Relaxed point defects in Al2Si4O11 (P-1)

Each is one defect in a periodic cell, named by the atoms that it adds and removes. Nearby atoms may have rearranged, and its site needn't be the most stable one. Unless it was free, the lattice is the bulk crystal's, which may come from another functional.

P in place of one Si atom (Al8O44PSi15, charge -1), loosely relaxed in r2SCAN+rVV10:
68
Lattice="10.3635 0.0062 0.0356 0.7719 4.7227 -9.2026 4.9682 9.111 0.0034" pbc="T T T"
Al 12.043 8.356 -9.167
O 8.297 9.512 -9.161
Al 2.18 5.482 -9.139
Al 9.817 10.188 -9.078
Al 14.682 12.91 -9.139
Al 9.606 13.091 -9.035
O 5.864 13.536 -8.92
O 5.838 9.627 -8.164
O 3.663 5.329 -8.051
O 6.959 7.147 -8.121
O 14.213 11.543 -8.092
O 8.807 5.162 -8.033
O 11.839 6.963 -8.011
O 11.073 9.53 -7.973
O 9.416 11.8 -7.777
P 3.987 6.571 -7.036
Si 6.166 9.937 -6.591
Si 6.669 7.012 -6.525
Si 13.959 11.402 -6.501
Si 9.056 5.268 -6.423
Si 11.725 6.826 -6.388
Si 11.28 9.751 -6.362
O 5.322 6.085 -6.285
O 7.384 10.957 -6.328
Si 8.913 11.526 -6.202
O 12.543 10.719 -6.137
O 10.501 5.87 -6.019
O 2.811 6.221 -5.956
O 6.512 8.491 -5.905
O 4.811 10.524 -5.913
O 8.978 3.773 -5.831
O 7.895 6.227 -5.825
O 11.552 8.284 -5.729
O 9.904 10.294 -5.748
O 4.069 3.56 -5.098
O 6.028 3.318 -3.547
O 4.263 5.482 -3.516
Si 4.494 3.868 -3.406
O 13.762 7.974 -3.37
O 12.027 10.004 -3.376
O 11.168 3.319 -3.292
O 6.782 9.898 -3.288
O 9.608 5.488 -3.244
O 8.566 7.901 -3.226
O 8.59 3.022 -3.077
O 5.967 7.427 -2.888
Si 7.121 2.417 -2.814
O 3.363 2.845 -2.81
Si 4.443 6.882 -2.766
O 11.188 7.544 -2.822
Si 1.882 2.291 -2.672
Si 9.816 3.981 -2.687
Si 12.418 8.587 -2.702
Si 9.709 6.959 -2.567
Si 7.172 8.469 -2.622
O 4.901 4.248 -1.379
O 6.859 2.357 -1.206
O 3.992 6.786 -1.196
O 1.398 2.123 -1.115
O 9.945 4.156 -1.069
O 12.753 8.925 -1.134
O 9.372 6.851 -0.966
O 7.45 8.735 -1.023
Al 3.831 5.237 -0.258
Al 6.152 3.821 -0.18
O 12.678 4.518 -0.168
O 5.308 0.098 -0.053
Al 6.745 0.981 -0.019

P in place of one Si atom (Al8O44PSi15, atomic moments summing to 0.6 μB), loosely relaxed in r2SCAN+rVV10:
68
Lattice="10.3635 0.0062 0.0356 0.7719 4.7227 -9.2026 4.9682 9.111 0.0034" pbc="T T T"
Al 7.373 5.606 -9.151
Al 7.033 8.462 -9.166
Al 12.151 8.36 -9.129
Al 4.62 10.028 -9.099
Al 14.549 12.89 -9.104
O 3.314 8.996 -8.875
O 3.431 5.058 -8.101
O 11.802 6.924 -8.071
O 9.33 11.621 -8.069
O 8.632 4.985 -7.963
O 6.914 7.064 -8.008
O 6.028 9.638 -8.012
O 11.168 9.617 -8.026
O 14.441 11.512 -7.937
Si 3.756 5.357 -6.52
Si 11.565 6.848 -6.453
Si 8.978 11.523 -6.474
Si 8.873 5.233 -6.359
Si 6.481 6.942 -6.434
Si 11.4 9.823 -6.419
Si 6.295 9.891 -6.417
O 4.972 6.393 -6.304
Si 14.122 11.394 -6.341
O 7.5 10.941 -6.215
O 10.136 6.197 -6.125
O 12.68 10.738 -6.095
O 4.114 3.912 -5.861
O 2.404 5.959 -5.86
O 7.532 5.91 -5.753
O 11.609 8.337 -5.818
O 6.651 8.43 -5.811
O 10.078 10.536 -5.811
O 9.157 3.776 -5.713
O 4.94 10.48 -5.747
O 11.142 3.295 -3.388
O 9.596 5.473 -3.364
O 8.622 7.946 -3.397
O 7.028 10.065 -3.429
O 5.957 3.306 -3.343
O 4.529 5.6 -3.269
O 5.971 7.618 -3.305
O 12.133 9.988 -3.324
O 13.883 7.927 -3.169
O 11.228 7.506 -2.975
O 8.566 3.062 -2.924
O 3.341 3.219 -2.942
Si 7.222 8.559 -2.849
Si 1.96 2.414 -2.748
Si 7.13 2.38 -2.697
Si 9.85 4.005 -2.726
Si 4.681 4.067 -2.69
Si 9.724 6.961 -2.736
Si 12.434 8.531 -2.664
P 4.631 7.001 -2.492
O 1.55 2.207 -1.173
O 7.37 8.735 -1.219
O 6.783 2.269 -1.109
O 4.923 4.241 -1.087
O 10.181 4.272 -1.14
O 3.668 6.635 -1.132
O 9.348 6.857 -1.146
O 12.552 8.812 -1.066
Al 1.33 0.771 -0.062
O 7.696 4.604 -0.059
O 4.917 8.913 -0.083
O 5.116 0.104 0.012
Al 9.139 5.456 -0.004
Al 8.685 8.293 -0.032

P in place of one Si atom (Al18O99PSi35, charge +1), relaxed in r2SCAN+rVV10:
153
Lattice="1.9258 -9.2751 9.2187 3.6831 -8.9375 -9.172 13.0612 -4.5462 0.0517" pbc="T T T"
O 3.733 -8.99 -9.099
O 14.324 -13.146 -7.965
O 7.206 -11.161 -8.043
O 12.462 -11.175 -7.985
Si 6.867 -11.324 -6.468
P 6.68 -8.366 -6.479
Si 9.384 -12.881 -6.4
Si 14.579 -12.927 -6.363
Si 12.11 -11.298 -6.395
O 5.423 -11.926 -6.16
O 10.641 -11.91 -6.156
O 15.883 -11.994 -6.113
O 6.883 -9.754 -5.859
O 8.045 -12.175 -5.785
O 5.449 -7.705 -5.845
O 14.848 -14.388 -5.728
O 13.254 -12.24 -5.739
O 12.165 -9.812 -5.749
O 6.444 -14.865 -3.368
O 4.804 -12.759 -3.363
O 3.74 -10.316 -3.368
O 7.299 -8.211 -3.355
O 6.24 -5.781 -3.368
O 12.67 -17.325 -3.316
O 11.629 -14.866 -3.334
O 9.988 -12.755 -3.338
O 15.151 -12.766 -3.311
O 8.924 -10.314 -3.346
O 14.119 -10.311 -3.32
O 12.479 -8.203 -3.328
O 6.335 -10.653 -2.974
O 3.649 -6.139 -2.966
O 9.039 -15.213 -2.948
O 14.216 -15.232 -2.903
O 11.524 -10.655 -2.926
O 8.841 -6.119 -2.926
Si 7.572 -15.821 -2.72
Si 12.744 -15.837 -2.676
Si 5.098 -14.222 -2.733
Si 10.284 -14.218 -2.709
Si 15.453 -14.228 -2.677
Si 4.87 -11.273 -2.714
Si 10.058 -11.27 -2.689
Si 15.233 -11.283 -2.662
Si 7.583 -9.671 -2.702
Si 12.772 -9.666 -2.691
Si 7.371 -6.728 -2.693
Si 12.546 -6.722 -2.677
Si 4.892 -5.144 -2.735
O 13.233 -18.541 -1.087
O 12.374 -15.969 -1.085
O 7.204 -15.948 -1.126
O 5.365 -13.967 -1.133
O 10.538 -13.971 -1.109
O 15.718 -13.977 -1.081
O 4.521 -11.399 -1.123
O 9.691 -11.399 -1.101
O 14.875 -11.407 -1.072
O 7.838 -9.422 -1.11
O 13.037 -9.417 -1.092
O 7.004 -6.85 -1.109
O 12.184 -6.845 -1.089
O 5.154 -4.883 -1.136
O 10.359 -4.857 -1.104
Al 9.401 -19.12 -0.018
Al 7.04 -17.34 -0.001
Al 6.652 -14.493 0.024
Al 4.35 -12.798 0.022
Al 9.533 -12.795 0.049
Al 3.951 -9.954 0.031
O 5.388 -9.097 0.032
Al 6.826 -8.245 0.045
Al 6.455 -5.398 0.035
O 7.896 -4.545 0.041
Al 4.143 -3.733 -0.003
Al 9.337 -3.688 0.04
Al 14.537 -19.063 0.073
O 10.799 -18.233 0.139
O 15.973 -18.2 0.073
Al 12.239 -17.368 0.056
Al 11.822 -14.51 0.052
O 8.102 -13.668 0.071
O 13.271 -13.677 0.075
Al 14.705 -12.812 0.074
Al 14.314 -9.965 0.078
Al 9.132 -9.949 0.053
O 10.575 -9.099 0.053
Al 12.017 -8.247 0.058
Al 11.636 -5.409 0.066
O 2.701 -4.569 0.06
O 13.524 -17.878 1.228
O 8.365 -17.825 1.238
O 6.506 -15.916 1.171
O 11.631 -15.922 1.204
O 5.634 -13.355 1.192
O 10.814 -13.349 1.214
O 3.794 -11.354 1.179
O 14.131 -11.361 1.223
O 8.979 -11.35 1.199
O 2.937 -8.786 1.185
O 8.115 -8.779 1.205
O 13.305 -8.779 1.226
O 6.269 -6.785 1.186
O 11.448 -6.803 1.209
O 5.435 -4.191 1.174
Si 6.144 -16.023 2.747
Si 13.791 -17.634 2.825
Si 11.314 -16.055 2.785
Si 5.905 -13.089 2.785
Si 11.056 -13.104 2.815
Si 3.436 -11.481 2.768
Si 8.608 -11.471 2.786
Si 13.783 -11.501 2.813
Si 3.204 -8.534 2.781
Si 8.37 -8.525 2.803
Si 13.549 -8.544 2.825
Si 5.901 -6.908 2.775
Si 11.087 -6.935 2.797
O 9.825 -16.774 3.014
O 7.14 -12.091 3.019
O 4.434 -7.521 3.018
O 9.616 -7.533 3.037
O 15.022 -16.629 3.063
O 12.331 -12.156 3.061
O 6.232 -14.563 3.414
O 4.557 -12.458 3.42
O 9.723 -12.442 3.447
O 3.516 -9.996 3.415
O 8.669 -9.989 3.437
O 7.027 -7.87 3.431
O 5.955 -5.411 3.408
O 12.42 -17.008 3.453
O 11.261 -14.595 3.453
O 14.918 -12.448 3.472
O 13.842 -10.007 3.453
O 12.213 -7.891 3.458
O 6.513 -12.96 5.838
O 5.469 -10.49 5.844
O 3.823 -8.381 5.837
O 13.353 -15.031 5.88
O 11.699 -12.938 5.873
O 10.648 -10.485 5.853
O 8.061 -10.855 6.248
O 2.884 -10.834 6.276
O 13.239 -10.834 6.271
Si 12.007 -14.391 6.519
Si 6.596 -11.471 6.463
Si 11.771 -11.447 6.511
Si 4.127 -9.838 6.468
Si 9.3 -9.849 6.481
O 6.239 -11.603 8.063
O 11.414 -11.571 8.101
O 4.41 -9.563 8.078

P in place of one Si atom (Al8O44PSi15, charge +1), relaxed in HSE06:
68
Lattice="10.3635 0.0062 0.0356 0.7719 4.7227 -9.2026 4.9682 9.111 0.0034" pbc="T T T"
Al 6.984 8.423 -9.183
Al 4.688 10.139 -9.186
O 5.978 4.702 -9.096
O 8.432 9.255 -9.131
O 13.621 9.282 -9.136
Al 14.684 12.986 -9.15
O 5.786 13.792 -9.125
O 9.254 11.61 -8.065
O 3.533 5.126 -8.005
O 8.714 5.083 -8.016
O 6.79 7.018 -8.038
O 12.026 7.039 -8.038
O 5.976 9.597 -8.025
O 11.148 9.616 -8.028
O 14.494 11.593 -8.006
P 3.769 5.304 -6.508
Si 6.483 6.887 -6.46
Si 11.663 6.932 -6.466
Si 8.911 11.448 -6.495
Si 8.968 5.295 -6.419
Si 6.21 9.838 -6.432
Si 11.417 9.879 -6.439
Si 14.128 11.464 -6.426
O 5 6.156 -6.232
O 10.265 6.228 -6.164
O 7.475 10.821 -6.189
O 12.661 10.854 -6.196
O 3.958 3.909 -5.894
O 2.544 5.982 -5.881
O 9.222 3.835 -5.783
O 7.624 5.968 -5.801
O 6.434 8.354 -5.8
O 11.708 8.402 -5.812
O 4.883 10.498 -5.8
O 10.08 10.573 -5.822
O 6.009 3.334 -3.363
O 11.189 3.34 -3.37
O 9.553 5.442 -3.369
O 4.41 5.462 -3.369
O 6.884 10.007 -3.364
O 8.523 7.907 -3.349
O 13.703 7.901 -3.339
O 12.033 9.993 -3.341
O 3.418 3.029 -2.997
O 8.598 2.986 -2.948
O 11.119 7.53 -2.944
O 5.934 7.563 -2.919
Si 1.963 2.393 -2.753
Si 7.133 2.371 -2.711
Si 4.677 3.996 -2.729
Si 9.843 3.977 -2.738
Si 4.466 6.942 -2.709
Si 9.648 6.923 -2.731
Si 12.354 8.538 -2.709
Si 7.181 8.554 -2.721
O 1.602 2.269 -1.164
O 6.769 2.249 -1.123
O 4.926 4.236 -1.136
O 10.107 4.233 -1.142
O 4.094 6.811 -1.13
O 9.286 6.792 -1.139
O 7.461 8.828 -1.118
O 12.616 8.794 -1.113
Al 6.637 0.848 0.02
Al 1.429 0.877 -0.038
Al 11.407 3.729 0.014
Al 9.091 5.382 -0.003
Al 8.772 8.213 -0.045

P in place of one Si atom (Al8O44PSi15, atomic moments summing to 0.6 μB), loosely relaxed in HSE06:
68
Lattice="10.3635 0.0062 0.0356 0.7719 4.7227 -9.2026 4.9682 9.111 0.0034" pbc="T T T"
Al 7.287 5.526 -9.099
Al 7.023 8.395 -9.134
O 3.314 9.299 -9.07
Al 4.756 10.149 -9.15
O 5.788 4.762 -9.041
O 3.169 4.789 -8.064
O 12.022 7.032 -8.078
O 9.297 11.539 -8.087
O 8.656 5.035 -7.99
O 6.785 7.026 -7.958
O 11.177 9.614 -8.032
O 6.1 9.677 -8.012
O 14.586 11.643 -7.988
P 3.96 5.458 -6.709
Si 11.758 6.885 -6.484
Si 9.021 11.578 -6.491
Si 9.01 5.281 -6.409
Si 6.352 9.944 -6.417
Si 11.445 9.857 -6.444
Si 14.182 11.452 -6.418
Si 6.559 6.966 -6.34
O 10.395 6.085 -6.219
O 12.755 10.754 -6.212
O 7.555 10.997 -6.159
O 4.211 4.035 -6.006
O 2.683 6.036 -5.944
O 5.142 6.32 -5.877
O 9.177 3.811 -5.752
O 7.773 6.074 -5.752
O 11.666 8.365 -5.829
O 6.684 8.488 -5.792
O 4.981 10.537 -5.798
O 10.157 10.631 -5.822
O 11.216 3.38 -3.371
O 9.483 5.415 -3.362
O 8.431 7.876 -3.412
O 6.861 10.043 -3.414
O 6.068 3.336 -3.285
O 4.395 5.425 -3.297
O 13.59 7.835 -3.289
O 12.039 9.978 -3.285
O 3.467 2.995 -3.003
O 11.002 7.538 -3.006
O 5.838 7.602 -3.041
Si 1.987 2.41 -2.767
O 8.645 2.934 -2.84
Si 9.546 6.913 -2.754
Si 7.099 8.563 -2.807
Si 4.708 3.972 -2.682
Si 9.863 3.978 -2.711
Si 4.418 6.928 -2.716
Si 12.252 8.493 -2.675
Si 7.163 2.342 -2.625
O 1.663 2.301 -1.174
O 9.204 6.816 -1.163
O 7.35 8.795 -1.212
O 6.75 2.18 -1.055
O 4.938 4.197 -1.078
O 10.198 4.301 -1.145
O 4.123 6.809 -1.114
O 12.414 8.66 -1.056
O 10.166 0.202 -0.297
Al 1.326 0.858 -0.105
Al 11.467 3.741 0.026
O 7.72 4.47 -0.032
Al 9.115 5.397 -0.001
Al 8.592 8.223 -0.024
Al 13.844 8.281 0.003

P in place of one Si atom (Al8O44PSi15, charge -1), loosely relaxed in HSE06:
68
Lattice="10.3635 0.0062 0.0356 0.7719 4.7227 -9.2026 4.9682 9.111 0.0034" pbc="T T T"
O 8.375 9.408 -9.058
Al 9.843 10.176 -9.114
Al 14.684 12.891 -9.143
Al 9.57 13.086 -9.072
O 5.811 13.656 -9.117
O 3.619 5.311 -8.074
O 11.835 7.001 -8.057
O 6.971 7.109 -8.056
O 8.776 5.112 -8.004
O 5.879 9.617 -8.028
O 11.12 9.596 -8
O 14.355 11.578 -8.003
O 9.35 11.76 -7.866
P 3.944 6.549 -7.061
Si 6.644 6.967 -6.477
Si 6.177 9.89 -6.472
Si 9.033 5.255 -6.405
Si 11.7 6.868 -6.436
Si 11.338 9.798 -6.4
Si 14.037 11.415 -6.439
O 5.267 6.078 -6.287
Si 8.917 11.483 -6.306
O 7.415 10.897 -6.232
O 10.44 5.966 -6.065
O 12.597 10.754 -6.141
O 2.759 6.212 -5.991
O 9.062 3.78 -5.764
O 7.825 6.128 -5.777
O 11.586 8.329 -5.778
O 6.507 8.43 -5.812
O 9.964 10.351 -5.785
O 4.84 10.508 -5.796
O 4.098 3.627 -5.321
Si 4.461 3.851 -3.716
O 5.948 3.236 -3.559
O 4.346 5.447 -3.514
O 11.098 3.284 -3.317
O 9.613 5.497 -3.274
O 8.516 7.887 -3.261
O 13.719 7.891 -3.329
O 6.8 9.926 -3.294
O 12.083 10.003 -3.343
O 3.322 2.962 -2.986
O 8.501 3.108 -3.015
O 5.927 7.461 -2.874
O 11.128 7.591 -2.86
Si 7.071 2.411 -2.769
Si 1.886 2.331 -2.721
Si 9.787 3.997 -2.695
Si 4.439 6.84 -2.728
Si 12.4 8.565 -2.682
Si 9.674 6.967 -2.606
Si 7.146 8.483 -2.642
O 6.842 2.306 -1.168
O 4.956 4.215 -1.194
O 4.003 6.738 -1.165
O 1.516 2.209 -1.137
O 9.996 4.198 -1.09
O 7.447 8.758 -1.056
O 12.693 8.85 -1.103
O 9.334 6.849 -1.012
Al 3.914 5.196 -0.181
Al 6.192 3.785 -0.075
O 12.716 4.595 -0.053
O 5.275 0.081 -0.004
Al 1.408 0.815 0.003
Al 6.722 0.937 0.014
Al 11.326 3.687 0.023

One O vacancy (Al8O43Si16), relaxed in r2SCAN+rVV10:
67
Lattice="10.3635 0.0062 0.0356 0.7719 4.7227 -9.2026 6.5119 18.5564 -18.4017" pbc="T T T"
Si 10.511 20.903 -24.853
Si 15.719 20.968 -24.873
O 14.249 20.347 -24.656
O 6.462 19.991 -24.234
O 11.671 19.982 -24.196
O 8.386 19.398 -21.766
O 13.635 19.446 -21.751
O 12.693 17.007 -21.3
Si 8.705 17.926 -21.166
Si 13.947 17.998 -21.09
O 5.781 16.301 -19.545
O 10.827 16.258 -19.525
O 8.85 18.118 -19.543
O 14.258 18.268 -19.501
Al 5.464 14.891 -18.409
Al 10.652 14.857 -18.382
Al 10.227 17.719 -18.392
Al 15.692 17.864 -18.368
O 15.344 16.402 -17.252
O 6.753 14.337 -17.245
O 11.948 14.332 -17.226
O 10.089 16.313 -17.237
Si 7.199 11.619 -15.671
Si 12.39 11.663 -15.609
Si 7.016 14.573 -15.65
Si 12.237 14.615 -15.644
O 8.293 15.52 -15.4
O 10.914 11.109 -15.277
O 3.148 10.67 -15.023
O 8.32 10.651 -15.01
O 7.26 13.101 -15.016
O 12.555 13.157 -15.004
O 5.092 10.129 -12.564
O 10.387 10.185 -12.553
O 9.327 12.634 -12.558
O 14.5 12.616 -12.545
O 6.733 12.177 -12.292
O 9.354 7.765 -12.169
Si 5.258 11.622 -11.959
Si 5.411 8.67 -11.925
Si 10.632 8.712 -11.919
Si 10.449 11.667 -11.898
O 2.304 6.884 -10.316
O 7.558 6.972 -10.331
O 10.894 8.948 -10.324
O 5.699 8.953 -10.343
Al 1.956 5.422 -9.2
Al 7.42 5.566 -9.177
Al 6.995 8.428 -9.186
Al 12.183 8.395 -9.16
O 3.256 9.278 -9.201
O 8.438 9.281 -9.183
O 3.39 5.017 -8.068
O 8.797 5.168 -8.026
O 6.821 7.028 -8.044
O 11.866 6.985 -8.024
Si 3.701 5.287 -6.479
Si 8.943 5.359 -6.402
O 4.954 6.279 -6.269
O 4.013 3.839 -5.817
O 9.261 3.888 -5.803
O 5.976 3.303 -3.372
O 11.186 3.295 -3.335
O 3.399 2.938 -2.913
Si 1.928 2.317 -2.695
Si 7.136 2.383 -2.716
O 5.182 0.003 0.018
